Relaxed crystal structures

La2Pt7In12 (P-6), relaxed in r2SCAN:
{"group": "P-6", "cell": {"a": 11.039, "c": 4.276}, "sites": [["La", "1a", 0, 0, 0], ["La", "1d", "1/3", "2/3", 0.5], ["Pt", "1e", "2/3", "1/3", 0], ["Pt", "3j", 0.0654, 0.4573, 0], ["Pt", "3k", 0.2483, 0.2173, 0.5], ["In", "3j", 0.116, 0.7232, 0], ["In", "3j", 0.3834, 0.1796, 0], ["In", "3k", 0.0425, 0.2812, 0.5], ["In", "3k", 0.5348, 0.424, 0.5]]}

Sr2Pt7In12 (P-6), relaxed in r2SCAN:
{"group": "P-6", "cell": {"a": 11.017, "c": 4.333}, "sites": [["Sr", "1a", 0, 0, 0], ["Sr", "1d", "1/3", "2/3", 0.5], ["Pt", "1e", "2/3", "1/3", 0], ["Pt", "3j", 0.0501, 0.4506, 0], ["Pt", "3k", 0.252, 0.2287, 0.5], ["In", "3j", 0.1262, 0.7275, 0], ["In", "3j", 0.3807, 0.1874, 0], ["In", "3k", 0.0356, 0.2783, 0.5], ["In", "3k", 0.5396, 0.4247, 0.5]]}

Y2Pt7Ga12 (P-6), relaxed in r2SCAN:
{"group": "P-6", "cell": {"a": 9.969, "c": 4.123}, "sites": [["Y", "1a", 0, 0, 0], ["Y", "1d", "1/3", "2/3", 0.5], ["Pt", "1e", "2/3", "1/3", 0], ["Pt", "3j", 0.0343, 0.4583, 0], ["Pt", "3k", 0.2399, 0.2298, 0.5], ["Ga", "3j", 0.1431, 0.7509, 0], ["Ga", "3j", 0.3694, 0.1914, 0], ["Ga", "3k", 0.0216, 0.2827, 0.5], ["Ga", "3k", 0.5335, 0.4126, 0.5]]}

La2Pt7Al12 (P-6), relaxed in r2SCAN:
{"group": "P-6", "cell": {"a": 9.963, "c": 4.207}, "sites": [["La", "1a", 0, 0, 0], ["La", "1d", "1/3", "2/3", 0.5], ["Pt", "1e", "2/3", "1/3", 0], ["Pt", "3j", 0.0293, 0.4477, 0], ["Pt", "3k", 0.2499, 0.2381, 0.5], ["Al", "3j", 0.1377, 0.7506, 0], ["Al", "3j", 0.3786, 0.2036, 0], ["Al", "3k", 0.0208, 0.2811, 0.5], ["Al", "3k", 0.5406, 0.4182, 0.5]]}

Y2Pt7Al12 (P-6), relaxed in r2SCAN:
{"group": "P-6", "cell": {"a": 9.891, "c": 4.141}, "sites": [["Y", "1a", 0, 0, 0], ["Y", "1d", "1/3", "2/3", 0.5], ["Pt", "1e", "2/3", "1/3", 0], ["Pt", "3j", 0.0345, 0.4552, 0], ["Pt", "3k", 0.243, 0.229, 0.5], ["Al", "3j", 0.1392, 0.7522, 0], ["Al", "3j", 0.3752, 0.1972, 0], ["Al", "3k", 0.0235, 0.2841, 0.5], ["Al", "3k", 0.5355, 0.4153, 0.5]]}
